Relaxed structures from a DFT study of interstitial Li at the antiphase boundary on (110) in InAs (F-43m)

They can include metastable forms and reference structures, such as a clean host or a free molecule. Learned potentials proposed many of the starting structures, and made any amorphous part.

A guest at one site (As64In64Li, charge +1), relaxed in r2SCAN:
129
Lattice="8.6396 -6.1091 0 8.6396 6.1091 0 0 0 34.6394" pbc="T T T"
As 4.319 -1.241 1.005
As 8.639 -1.24 1.004
As 12.958 -1.241 1.005
As 8.639 4.868 1.005
In 6.479 -2.763 1.077
In 10.799 -2.764 1.077
In 6.479 3.346 1.076
In 10.799 3.346 1.076
In 8.639 -5.816 3.149
In 4.319 0.294 3.148
In 8.639 0.294 3.148
In 12.959 0.294 3.148
As 6.479 -4.295 3.238
As 10.799 -4.295 3.238
As 6.479 1.815 3.238
As 10.799 1.815 3.238
As 4.32 -1.222 5.304
As 8.639 -1.221 5.305
As 12.959 -1.222 5.304
As 8.639 4.887 5.306
In 6.479 -2.736 5.384
In 10.799 -2.736 5.384
In 6.479 3.373 5.385
In 10.799 3.373 5.385
As 6.479 -4.386 7.518
As 10.799 -4.386 7.518
As 6.479 1.725 7.521
As 10.799 1.725 7.521
In 8.639 -5.958 7.559
In 4.32 0.151 7.557
In 8.639 0.151 7.558
In 12.959 0.151 7.557
In 4.32 -1.674 9.633
In 8.639 -1.673 9.634
In 12.959 -1.674 9.633
In 8.639 4.435 9.637
As 6.48 -3.249 9.69
As 10.799 -3.249 9.69
As 6.48 2.86 9.695
As 10.799 2.86 9.695
In 2.165 1.206 11.802
In 6.484 1.208 11.811
In 10.794 1.208 11.811
In 15.114 1.206 11.802
As 4.323 -0.307 11.904
As 8.639 -0.313 11.909
As 12.955 -0.307 11.904
As 8.639 5.808 11.907
As 6.477 -3.344 13.965
As 10.801 -3.344 13.964
In 4.318 -1.82 14.048
In 12.961 -1.82 14.047
As 6.477 2.762 13.982
As 10.802 2.762 13.982
In 8.639 4.274 14.033
In 8.639 -1.824 14.059
In 2.207 1.236 16.103
In 6.482 1.24 16.139
In 10.796 1.24 16.139
In 15.072 1.235 16.103
As 4.34 -0.309 16.219
As 8.639 -0.285 16.209
As 12.939 -0.309 16.218
As 8.64 5.816 16.225
As 6.484 -3.353 18.323
As 10.794 -3.353 18.324
As 6.463 2.741 18.322
As 10.816 2.741 18.322
Li 8.639 -4.875 18.362
In 4.3 -1.799 18.397
In 12.978 -1.799 18.397
In 8.639 -1.744 18.397
In 8.64 4.224 18.391
In 2.216 1.236 20.536
In 6.484 1.242 20.496
In 10.794 1.242 20.496
In 15.062 1.236 20.535
As 8.639 5.822 20.55
As 4.345 -0.311 20.579
As 8.639 -0.284 20.587
As 12.933 -0.311 20.579
As 6.479 2.751 22.646
As 10.799 2.751 22.646
As 6.476 -3.36 22.667
As 10.801 -3.36 22.667
In 8.639 -1.845 22.745
In 4.317 -1.844 22.759
In 12.961 -1.844 22.76
In 8.639 4.26 22.759
As 4.324 -0.19 24.869
As 8.64 -0.196 24.863
As 12.955 -0.19 24.869
In 2.165 1.383 24.939
In 6.485 1.387 24.925
In 10.794 1.388 24.925
In 15.114 1.383 24.939
As 8.639 5.925 24.864
In 6.48 -2.899 27.011
In 10.798 -2.899 27.011
As 4.32 -1.326 27.042
As 8.639 -1.325 27.04
As 12.958 -1.326 27.042
In 6.478 3.209 27.004
In 10.8 3.209 27.004
As 8.639 4.781 27.035
In 8.639 -5.789 29.177
In 4.32 0.321 29.18
In 8.639 0.322 29.179
In 12.959 0.321 29.18
As 6.48 -4.275 29.259
As 10.799 -4.275 29.259
As 6.479 1.836 29.255
As 10.799 1.836 29.255
As 4.32 -1.239 31.324
As 8.639 -1.238 31.323
As 12.958 -1.239 31.324
As 8.639 4.87 31.322
In 6.48 -2.759 31.417
In 10.798 -2.759 31.417
In 6.479 3.35 31.416
In 10.799 3.35 31.416
In 8.639 -5.818 33.487
In 4.319 0.291 33.488
In 8.639 0.292 33.488
In 12.959 0.291 33.488
As 6.479 -4.295 33.557
As 10.799 -4.295 33.557
As 6.479 1.815 33.556
As 10.799 1.815 33.556

A guest at one site (As64In64Li, charge +1), relaxed in r2SCAN:
129
Lattice="8.6396 -6.1091 0 8.6396 6.1091 0 0 0 34.6394" pbc="T T T"
Li 8.641 -4.305 0.967
As 8.641 -1.272 1.004
As 4.236 -1.167 1.005
As 13.045 -1.167 1.005
As 8.641 4.931 0.997
In 6.346 -2.663 1.083
In 10.936 -2.663 1.083
In 6.512 3.343 1.077
In 10.77 3.344 1.077
As 6.518 -4.272 3.222
As 10.764 -4.273 3.222
In 4.307 0.326 3.185
In 8.641 0.272 3.165
In 12.975 0.326 3.185
As 6.49 1.822 3.239
As 10.793 1.822 3.239
In 8.641 -5.915 3.306
As 4.324 -1.214 5.317
As 8.641 -1.204 5.334
As 12.959 -1.214 5.317
In 6.493 -2.726 5.41
In 10.79 -2.726 5.41
In 6.452 3.344 5.423
In 10.83 3.344 5.423
As 8.641 4.83 5.419
As 6.475 -4.381 7.532
As 10.807 -4.381 7.532
As 6.474 1.713 7.55
As 10.808 1.713 7.55
In 8.641 -5.938 7.645
In 4.315 0.134 7.604
In 8.641 0.149 7.612
In 12.966 0.133 7.604
As 6.477 -3.252 9.712
As 10.801 -3.252 9.712
In 4.316 -1.68 9.687
In 8.639 -1.679 9.683
In 12.961 -1.68 9.687
As 6.478 2.854 9.721
As 10.799 2.854 9.721
In 8.639 4.426 9.696
As 4.318 -0.305 11.936
As 8.638 -0.309 11.936
As 12.958 -0.305 11.936
In 2.159 1.209 11.855
In 6.48 1.207 11.86
In 10.797 1.207 11.86
In 15.117 1.209 11.855
As 8.638 5.804 11.943
As 6.477 -3.342 14.001
As 10.798 -3.342 14.001
As 6.478 2.767 14.004
As 10.797 2.767 14.004
In 4.318 -1.821 14.095
In 8.638 -1.822 14.097
In 12.958 -1.821 14.095
In 8.638 4.288 14.1
As 4.318 -0.287 16.237
As 8.638 -0.287 16.237
As 12.958 -0.287 16.237
In 2.159 1.237 16.167
In 6.478 1.236 16.168
In 10.798 1.236 16.168
In 15.117 1.237 16.167
As 8.638 5.824 16.239
As 6.477 -3.341 18.326
As 10.798 -3.341 18.326
As 6.478 2.768 18.325
As 10.797 2.768 18.325
In 4.317 -1.818 18.396
In 8.637 -1.818 18.397
In 12.958 -1.818 18.396
In 8.638 4.291 18.397
In 2.158 1.234 20.47
In 6.477 1.233 20.468
In 10.797 1.233 20.468
In 15.116 1.234 20.47
As 4.317 -0.288 20.559
As 8.637 -0.289 20.559
As 12.957 -0.288 20.559
As 8.637 5.823 20.557
As 6.476 -3.361 22.629
As 10.798 -3.361 22.629
As 6.478 2.747 22.626
As 10.797 2.747 22.626
In 4.317 -1.846 22.706
In 8.637 -1.848 22.705
In 12.958 -1.846 22.706
In 8.637 4.261 22.701
As 4.318 -0.197 24.842
As 8.638 -0.203 24.843
As 12.957 -0.197 24.842
As 8.638 5.913 24.833
In 2.158 1.377 24.884
In 6.481 1.374 24.878
In 10.795 1.374 24.878
In 15.117 1.377 24.883
In 6.478 -2.912 26.966
In 10.8 -2.912 26.966
As 4.318 -1.336 27.013
As 8.639 -1.335 27.018
As 12.961 -1.336 27.013
In 6.48 3.2 26.953
In 10.799 3.2 26.953
As 8.639 4.779 27.005
In 8.64 -5.763 29.097
In 4.316 0.307 29.133
In 8.64 0.325 29.128
In 12.963 0.307 29.133
As 6.472 -4.268 29.247
As 10.807 -4.268 29.247
As 6.471 1.827 29.22
As 10.808 1.827 29.22
As 8.64 4.803 31.2
As 4.322 -1.232 31.314
As 8.64 -1.22 31.297
As 12.958 -1.232 31.314
In 6.493 -2.749 31.397
In 10.787 -2.749 31.397
In 6.451 3.316 31.38
In 10.829 3.316 31.38
In 8.64 -5.922 33.311
In 4.305 0.321 33.452
In 8.64 0.272 33.472
In 12.976 0.321 33.453
As 6.522 -4.278 33.573
As 10.759 -4.277 33.573
As 6.486 1.819 33.556
As 10.794 1.819 33.556

A guest at one site (As64In64Li, charge +1), relaxed in r2SCAN:
129
Lattice="8.6396 -6.1091 0 8.6396 6.1091 0 0 0 34.6394" pbc="T T T"
In 6.423 -2.767 1.014
In 10.855 -2.767 1.014
As 4.295 -1.218 0.987
As 8.639 -1.242 1.015
As 12.983 -1.218 0.987
As 8.639 4.866 0.98
In 6.484 3.339 1.055
In 10.794 3.339 1.055
In 8.639 -5.886 3.154
As 6.483 -4.28 3.244
As 10.796 -4.28 3.244
Li 8.639 -2.757 3.2
In 4.339 0.277 3.151
In 12.939 0.277 3.151
In 8.639 0.361 3.158
As 6.463 1.845 3.244
As 10.815 1.845 3.244
As 4.298 -1.194 5.329
As 8.639 -1.218 5.317
As 12.98 -1.194 5.329
As 8.639 4.892 5.341
In 6.483 3.373 5.422
In 10.795 3.373 5.422
In 6.428 -2.733 5.46
In 10.85 -2.733 5.46
As 6.478 1.724 7.539
As 10.801 1.725 7.539
In 8.64 -5.961 7.612
As 6.477 -4.388 7.559
As 10.802 -4.388 7.559
In 4.323 0.146 7.617
In 8.639 0.15 7.63
In 12.956 0.146 7.617
As 6.475 -3.252 9.731
As 10.804 -3.252 9.731
In 4.314 -1.68 9.692
In 8.639 -1.691 9.696
In 12.964 -1.68 9.692
As 6.483 2.853 9.718
As 10.795 2.853 9.718
In 8.639 4.432 9.69
As 4.319 -0.307 11.941
As 8.639 -0.305 11.937
As 12.96 -0.307 11.941
In 2.159 1.207 11.87
In 6.478 1.209 11.863
In 10.8 1.208 11.863
In 15.119 1.207 11.87
As 8.639 5.802 11.941
As 6.48 -3.341 14.009
As 10.799 -3.341 14.009
As 6.479 2.766 14.006
As 10.799 2.766 14.006
In 4.319 -1.821 14.103
In 8.639 -1.82 14.1
In 12.959 -1.821 14.103
In 8.639 4.286 14.102
As 4.319 -0.287 16.241
As 8.639 -0.286 16.24
As 12.959 -0.287 16.241
In 2.159 1.236 16.175
In 6.479 1.236 16.174
In 10.799 1.236 16.174
In 15.119 1.236 16.175
As 8.639 5.822 16.241
As 6.479 -3.341 18.329
As 10.799 -3.341 18.329
As 6.479 2.768 18.328
As 10.799 2.768 18.328
In 4.319 -1.818 18.403
In 8.639 -1.818 18.402
In 12.959 -1.818 18.403
In 8.639 4.29 18.403
In 2.159 1.233 20.474
In 6.479 1.233 20.474
In 10.799 1.233 20.474
In 15.119 1.233 20.474
As 4.319 -0.288 20.562
As 8.639 -0.288 20.562
As 12.959 -0.288 20.562
As 8.639 5.82 20.562
As 6.48 -3.361 22.628
As 10.799 -3.361 22.628
As 6.479 2.748 22.629
As 10.799 2.748 22.629
In 4.319 -1.847 22.711
In 8.639 -1.846 22.712
In 12.959 -1.847 22.711
In 8.639 4.262 22.711
As 4.319 -0.197 24.843
As 8.639 -0.197 24.845
As 12.959 -0.197 24.843
As 8.639 5.911 24.844
In 2.159 1.376 24.883
In 6.479 1.376 24.885
In 10.8 1.376 24.885
In 15.119 1.376 24.883
In 6.479 -2.908 26.957
In 10.799 -2.908 26.957
As 4.319 -1.333 27.016
As 8.639 -1.334 27.019
As 12.959 -1.333 27.016
In 6.479 3.2 26.961
In 10.799 3.2 26.961
As 8.639 4.774 27.017
In 8.639 -5.792 29.134
In 4.318 0.319 29.133
In 8.639 0.32 29.138
In 12.96 0.319 29.133
As 6.48 -4.276 29.224
As 10.798 -4.276 29.224
As 6.479 1.833 29.231
As 10.799 1.833 29.231
As 4.314 -1.241 31.294
As 8.639 -1.241 31.303
As 12.964 -1.241 31.294
As 8.639 4.874 31.302
In 6.476 -2.759 31.366
In 10.802 -2.759 31.366
In 6.485 3.344 31.379
In 10.793 3.344 31.379
In 4.322 0.289 33.441
In 8.639 0.296 33.445
In 12.956 0.289 33.441
In 8.639 -5.818 33.456
As 6.477 -4.296 33.519
As 10.802 -4.296 33.52
As 6.479 1.813 33.542
As 10.799 1.813 33.542

A guest at one site (As64In64Li, charge +1), relaxed in r2SCAN:
129
Lattice="8.6396 -6.1091 0 8.6396 6.1091 0 0 0 34.6394" pbc="T T T"
As 4.322 -1.234 1.005
As 8.64 -1.223 1.022
As 12.958 -1.233 1.005
In 6.491 -2.754 1.083
In 10.788 -2.754 1.083
In 6.451 3.316 1.099
In 10.829 3.316 1.1
As 8.64 4.811 1.114
In 8.64 -5.789 3.216
As 6.472 -4.283 3.24
As 10.808 -4.283 3.241
In 4.317 0.282 3.177
In 8.64 0.3 3.183
In 12.963 0.282 3.177
As 6.472 1.811 3.263
As 10.808 1.81 3.263
As 4.318 -1.22 5.329
As 8.64 -1.222 5.325
As 12.962 -1.22 5.329
As 8.64 4.887 5.339
In 6.478 -2.735 5.414
In 10.802 -2.735 5.413
In 6.478 3.373 5.423
In 10.802 3.373 5.422
As 6.481 -4.386 7.536
As 10.799 -4.386 7.536
As 6.481 1.721 7.541
As 10.799 1.721 7.541
In 8.64 -5.961 7.605
In 4.319 0.149 7.597
In 8.64 0.144 7.595
In 12.96 0.149 7.597
As 6.479 -3.251 9.711
As 10.8 -3.251 9.711
In 4.319 -1.677 9.671
In 8.64 -1.678 9.672
In 12.96 -1.677 9.671
As 6.48 2.857 9.714
As 10.799 2.857 9.714
In 8.64 4.431 9.677
In 2.161 1.209 11.845
In 6.48 1.207 11.846
In 10.8 1.207 11.846
In 15.119 1.209 11.845
As 4.32 -0.307 11.928
As 8.64 -0.307 11.928
As 12.96 -0.307 11.928
As 8.64 5.805 11.93
As 6.479 -3.343 13.996
As 10.8 -3.343 13.996
As 6.48 2.766 13.995
As 10.799 2.766 13.995
In 4.319 -1.822 14.083
In 8.64 -1.822 14.083
In 12.96 -1.822 14.083
In 8.64 4.288 14.083
As 4.32 -0.287 16.23
As 8.64 -0.288 16.23
As 12.96 -0.287 16.23
In 2.161 1.237 16.157
In 6.48 1.235 16.155
In 10.799 1.235 16.155
In 15.119 1.237 16.157
As 8.64 5.824 16.227
As 6.478 -3.342 18.321
As 10.801 -3.342 18.321
As 6.48 2.766 18.316
As 10.799 2.766 18.316
In 4.319 -1.818 18.385
In 8.64 -1.821 18.383
In 12.96 -1.818 18.385
In 8.64 4.29 18.378
In 2.161 1.235 20.462
In 6.481 1.23 20.454
In 10.798 1.23 20.454
In 15.118 1.234 20.462
As 8.64 5.824 20.541
As 4.32 -0.289 20.553
As 8.64 -0.293 20.551
As 12.959 -0.288 20.553
As 6.48 -3.363 22.629
As 10.799 -3.363 22.629
As 6.482 2.746 22.614
As 10.797 2.746 22.614
In 4.318 -1.852 22.691
In 12.961 -1.852 22.691
In 8.64 -1.846 22.697
In 8.64 4.263 22.677
As 4.317 -0.213 24.839
As 8.639 -0.192 24.833
As 12.962 -0.213 24.839
As 8.639 5.923 24.807
In 2.171 1.378 24.884
In 6.47 1.367 24.858
In 10.809 1.366 24.859
In 15.108 1.378 24.884
As 8.64 4.699 26.925
In 6.492 -2.905 26.97
In 10.788 -2.905 26.969
As 4.328 -1.321 27.029
As 8.64 -1.32 27.01
As 12.952 -1.32 27.029
In 6.435 3.169 26.951
In 10.845 3.169 26.951
In 8.64 -5.899 28.986
In 8.64 0.303 29.144
In 4.306 0.356 29.131
In 12.973 0.356 29.131
As 6.488 1.845 29.245
As 10.791 1.845 29.245
As 6.526 -4.26 29.265
As 10.753 -4.26 29.265
Li 8.64 -4.317 31.317
As 8.64 -1.264 31.313
As 4.238 -1.165 31.313
As 13.042 -1.165 31.313
As 8.64 4.935 31.315
In 6.349 -2.659 31.405
In 10.93 -2.659 31.405
In 6.512 3.35 31.404
In 10.768 3.35 31.404
As 6.519 -4.274 33.53
As 10.761 -4.274 33.53
In 4.304 0.322 33.51
In 8.64 0.273 33.492
In 12.975 0.322 33.51
As 6.487 1.82 33.55
As 10.793 1.821 33.55
In 8.64 -5.919 33.643

A guest at one site (As64In64Li, charge +1), relaxed in r2SCAN:
129
Lattice="8.6396 -6.1091 0 8.6396 6.1091 0 0 0 34.6394" pbc="T T T"
In 6.48 -2.767 1.042
In 10.799 -2.75 1.026
As 4.322 -1.24 0.975
As 8.635 -1.238 0.992
As 12.963 -1.238 0.992
In 6.478 3.342 1.042
As 8.637 4.869 0.975
In 10.799 3.348 1.051
In 8.59 -5.816 3.099
In 4.369 0.293 3.099
In 8.64 0.289 3.132
In 12.959 0.289 3.133
As 6.46 -4.27 3.231
As 10.799 -4.285 3.24
As 6.499 1.839 3.231
As 10.799 1.809 3.213
As 4.312 -1.219 5.309
As 8.624 -1.187 5.316
As 12.974 -1.187 5.316
Li 2.159 0.244 5.311
As 8.646 4.89 5.31
In 6.504 -2.751 5.404
In 10.799 -2.669 5.402
In 10.799 3.282 5.399
In 6.455 3.358 5.404
As 6.463 -4.369 7.543
As 10.799 -4.357 7.544
As 6.496 1.74 7.543
In 8.604 -5.962 7.629
In 4.354 0.147 7.628
In 8.637 0.139 7.608
In 12.962 0.139 7.608
As 10.799 1.709 7.557
As 6.478 -3.254 9.728
As 10.799 -3.252 9.739
In 4.32 -1.681 9.702
In 8.632 -1.675 9.69
In 12.966 -1.674 9.69
As 6.48 2.855 9.728
As 10.799 2.859 9.722
In 8.639 4.428 9.702
As 4.323 -0.308 11.947
As 8.643 -0.308 11.943
As 12.955 -0.308 11.943
In 2.159 1.197 11.879
In 6.484 1.207 11.871
In 10.799 1.212 11.87
In 15.114 1.207 11.871
As 8.635 5.801 11.947
As 6.48 -3.344 14.011
As 10.799 -3.342 14.011
As 6.479 2.765 14.011
As 10.799 2.767 14.012
In 4.32 -1.823 14.11
In 8.639 -1.821 14.108
In 12.959 -1.821 14.108
In 8.638 4.286 14.11
As 4.319 -0.288 16.246
As 8.639 -0.288 16.245
As 12.959 -0.288 16.245
In 2.159 1.235 16.181
In 6.479 1.236 16.181
In 10.799 1.235 16.181
In 15.119 1.236 16.181
As 8.639 5.822 16.246
As 6.479 -3.342 18.333
As 10.799 -3.342 18.333
As 6.479 2.767 18.333
As 10.799 2.767 18.333
In 4.319 -1.819 18.41
In 8.639 -1.819 18.409
In 12.959 -1.819 18.409
In 8.639 4.29 18.41
In 2.159 1.233 20.481
In 6.479 1.233 20.481
In 10.799 1.232 20.481
In 15.119 1.233 20.481
As 4.319 -0.289 20.567
As 8.639 -0.289 20.567
As 12.959 -0.289 20.567
As 8.639 5.82 20.567
As 6.479 -3.361 22.634
As 10.799 -3.361 22.634
As 6.479 2.748 22.634
As 10.799 2.748 22.634
In 4.319 -1.847 22.718
In 8.639 -1.847 22.719
In 12.959 -1.847 22.719
In 8.639 4.262 22.718
As 4.319 -0.196 24.847
As 8.639 -0.197 24.848
As 12.959 -0.197 24.848
As 8.639 5.913 24.847
In 2.159 1.377 24.892
In 6.479 1.377 24.891
In 10.799 1.377 24.892
In 15.119 1.377 24.891
In 6.479 -2.907 26.967
In 10.799 -2.907 26.969
As 4.319 -1.333 27.019
As 8.639 -1.333 27.021
As 12.959 -1.333 27.021
In 6.48 3.202 26.967
In 10.799 3.202 26.967
As 8.639 4.777 27.019
In 8.639 -5.789 29.139
In 4.32 0.32 29.139
In 8.639 0.319 29.142
In 12.959 0.319 29.142
As 6.479 -4.275 29.232
As 10.799 -4.275 29.235
As 6.48 1.834 29.232
As 10.799 1.833 29.233
As 4.319 -1.238 31.297
As 8.639 -1.238 31.303
As 12.959 -1.238 31.303
As 8.64 4.871 31.297
In 6.479 -2.76 31.38
In 10.799 -2.759 31.382
In 6.48 3.349 31.38
In 10.799 3.348 31.38
In 8.634 -5.817 33.446
In 4.325 0.292 33.446
As 6.475 -4.296 33.535
As 10.799 -4.301 33.538
In 8.644 0.29 33.455
In 12.954 0.29 33.455
As 6.483 1.813 33.535
As 10.799 1.819 33.539

A guest at one site (As64In64Li, charge +1), relaxed in r2SCAN:
129
Lattice="8.6396 -6.1091 0 8.6396 6.1091 0 0 0 34.6394" pbc="T T T"
As 4.329 -1.243 1.015
As 8.633 -1.23 0.993
As 12.967 -1.23 0.993
As 8.632 4.866 1.015
In 6.484 -2.772 1.09
In 10.8 -2.735 1.131
In 6.477 3.337 1.09
In 10.8 3.355 1.096
In 8.639 -5.813 3.168
As 6.482 -4.29 3.248
In 4.322 0.296 3.168
In 8.638 0.297 3.158
In 12.962 0.297 3.157
As 6.479 1.819 3.248
As 10.8 1.818 3.242
As 10.8 -4.291 3.259
As 4.319 -1.219 5.316
As 8.641 -1.216 5.31
As 12.96 -1.216 5.309
As 8.642 4.89 5.316
In 6.481 -2.73 5.407
In 10.8 -2.731 5.416
In 6.48 3.379 5.407
In 10.8 3.373 5.406
As 6.481 -4.384 7.528
As 10.8 -4.383 7.533
As 6.48 1.725 7.528
As 10.8 1.723 7.528
In 8.641 -5.959 7.582
In 8.639 0.15 7.578
In 12.961 0.15 7.578
In 4.32 0.15 7.582
As 6.481 -3.248 9.701
As 10.8 -3.247 9.705
In 4.32 -1.674 9.658
In 8.64 -1.673 9.657
In 12.961 -1.673 9.657
As 6.48 2.861 9.701
As 10.8 2.86 9.701
In 8.641 4.435 9.658
In 2.161 1.211 11.833
In 6.48 1.211 11.831
In 10.8 1.211 11.831
In 15.121 1.211 11.831
As 4.32 -0.304 11.916
As 8.64 -0.303 11.916
As 12.961 -0.303 11.916
As 8.641 5.805 11.916
As 6.481 -3.341 13.984
As 10.8 -3.339 13.984
As 6.48 2.769 13.984
As 10.8 2.768 13.984
In 4.321 -1.819 14.07
In 8.64 -1.818 14.071
In 12.961 -1.818 14.071
In 8.64 4.29 14.07
In 2.161 1.239 16.14
In 6.48 1.239 16.143
In 10.8 1.238 16.141
In 15.12 1.239 16.143
As 4.32 -0.285 16.219
As 8.64 -0.285 16.221
As 12.961 -0.285 16.221
As 8.641 5.825 16.219
As 6.48 -3.339 18.307
As 10.8 -3.337 18.303
As 6.481 2.77 18.307
As 10.8 2.767 18.307
In 4.319 -1.816 18.372
In 8.639 -1.815 18.375
In 12.961 -1.815 18.375
In 8.642 4.293 18.371
In 2.161 1.236 20.436
In 6.48 1.235 20.443
In 10.8 1.234 20.445
In 15.121 1.235 20.443
As 4.32 -0.286 20.542
As 8.639 -0.286 20.549
As 12.961 -0.286 20.548
As 8.641 5.824 20.542
As 6.482 -3.365 22.612
As 10.8 -3.345 22.592
As 6.478 2.744 22.612
As 10.8 2.755 22.604
In 4.325 -1.849 22.679
In 8.632 -1.837 22.697
In 12.968 -1.837 22.697
In 8.635 4.26 22.679
As 4.339 -0.213 24.833
As 8.65 -0.188 24.846
As 12.95 -0.188 24.846
In 2.16 1.307 24.774
As 8.621 5.896 24.833
In 6.485 1.388 24.872
In 10.8 1.4 24.859
In 15.116 1.388 24.871
In 10.8 -2.988 26.843
In 6.485 -2.881 26.94
In 6.475 3.228 26.94
As 4.312 -1.319 27.026
As 8.661 -1.312 27.036
As 12.939 -1.312 27.036
In 10.8 3.189 26.961
As 8.648 4.791 27.026
In 8.507 0.414 29.146
In 13.093 0.413 29.146
In 8.667 -5.781 29.151
As 6.558 -4.196 29.238
As 10.8 -4.204 29.246
Li 10.8 -1.293 29.182
In 4.293 0.328 29.151
As 10.8 1.796 29.23
As 6.402 1.913 29.238
As 4.311 -1.23 31.3
As 8.679 -1.221 31.287
As 12.921 -1.221 31.287
As 8.65 4.879 31.3
In 6.492 -2.726 31.425
In 10.8 3.328 31.395
In 6.468 3.383 31.425
In 10.8 -2.854 31.558
In 8.615 -5.845 33.493
As 6.479 -4.287 33.545
In 4.346 0.264 33.493
In 8.654 0.305 33.479
In 12.946 0.305 33.479
As 6.482 1.822 33.545
As 10.8 1.837 33.559
As 10.8 -4.353 33.656

A guest at one site (As64In64Li, charge +1), relaxed in r2SCAN:
129
Lattice="8.6396 -6.1091 0 8.6396 6.1091 0 0 0 34.6394" pbc="T T T"
As 4.312 -1.232 0.995
As 8.631 -1.234 0.996
As 12.951 -1.236 0.991
As 8.632 4.875 0.996
In 6.47 -2.757 1.06
In 10.79 -2.758 1.064
In 6.473 3.351 1.063
In 10.793 3.352 1.06
In 8.63 -5.808 3.132
In 4.312 0.302 3.134
In 8.632 0.301 3.132
In 12.951 0.3 3.124
As 6.471 -4.288 3.229
As 10.79 -4.287 3.237
As 6.472 1.822 3.236
As 10.791 1.821 3.23
As 4.312 -1.219 5.293
As 8.633 -1.209 5.3
As 12.952 -1.228 5.28
As 8.63 4.901 5.3
In 6.476 -2.725 5.367
In 10.784 -2.736 5.385
In 6.48 3.372 5.385
In 10.787 3.385 5.367
As 6.491 -4.362 7.521
As 10.801 -4.385 7.533
In 4.311 0.137 7.548
In 12.95 0.228 7.461
As 6.461 1.723 7.534
As 10.772 1.749 7.521
In 8.637 -5.962 7.56
In 8.627 0.146 7.56
In 12.952 -1.586 9.531
In 4.312 -1.653 9.65
In 8.637 -1.693 9.628
In 8.629 4.416 9.628
As 6.464 -3.255 9.713
As 10.812 -3.263 9.724
As 6.452 2.847 9.723
As 10.801 2.853 9.714
In 2.019 1.122 11.835
In 6.604 1.123 11.834
In 10.818 1.206 11.839
In 15.085 1.208 11.839
As 8.709 -0.377 11.926
As 12.952 -0.369 11.934
As 4.312 -0.261 11.919
Li 4.311 2.831 11.871
As 8.553 5.731 11.926
As 10.83 -3.352 13.975
As 6.463 -3.344 13.988
As 6.434 2.757 13.976
As 10.801 2.766 13.988
In 4.313 -1.793 14.084
In 8.644 -1.847 14.113
In 8.62 4.262 14.113
In 12.952 -1.719 14.246
As 4.312 -0.3 16.247
As 8.63 -0.286 16.233
In 2.166 1.232 16.167
In 6.458 1.231 16.168
In 10.766 1.272 16.181
In 15.138 1.272 16.181
As 8.634 5.823 16.233
As 12.952 -0.22 16.344
As 6.481 -3.329 18.343
As 10.785 -3.343 18.32
As 6.479 2.767 18.32
As 10.784 2.779 18.343
In 4.312 -1.819 18.424
In 8.636 -1.801 18.419
In 8.629 4.309 18.419
In 12.952 -1.838 18.458
In 2.151 1.239 20.485
In 6.474 1.239 20.485
In 10.79 1.241 20.495
In 15.113 1.241 20.495
As 4.312 -0.282 20.57
As 8.634 -0.282 20.576
As 12.952 -0.282 20.587
As 8.63 5.827 20.576
As 6.47 -3.354 22.644
As 10.792 -3.357 22.637
As 6.472 2.752 22.637
As 10.794 2.756 22.643
In 4.312 -1.836 22.734
In 8.632 -1.842 22.735
In 12.952 -1.842 22.743
In 8.632 4.267 22.735
As 4.312 -0.186 24.856
As 8.633 -0.189 24.855
As 12.952 -0.189 24.861
In 2.151 1.387 24.905
In 6.473 1.387 24.905
In 10.792 1.387 24.909
In 15.111 1.387 24.909
As 8.631 5.92 24.855
In 6.472 -2.898 26.985
In 10.791 -2.899 26.984
As 4.312 -1.324 27.029
As 8.632 -1.324 27.029
As 12.952 -1.326 27.033
In 6.473 3.21 26.984
In 10.792 3.211 26.985
As 8.632 4.785 27.029
In 8.631 -5.783 29.159
As 6.472 -4.268 29.244
As 10.791 -4.269 29.243
In 4.312 0.326 29.159
In 8.632 0.326 29.159
In 12.951 0.326 29.16
As 6.472 1.84 29.243
As 10.792 1.841 29.244
As 4.312 -1.232 31.312
As 8.632 -1.232 31.312
As 12.951 -1.233 31.311
As 8.631 4.877 31.312
In 6.472 -2.754 31.398
In 10.791 -2.755 31.398
In 6.472 3.354 31.398
In 10.791 3.355 31.398
In 8.631 -5.812 33.47
As 6.471 -4.288 33.546
As 10.791 -4.288 33.548
In 4.312 0.298 33.469
In 8.632 0.297 33.47
In 12.951 0.298 33.467
As 6.472 1.821 33.548
As 10.792 1.821 33.546
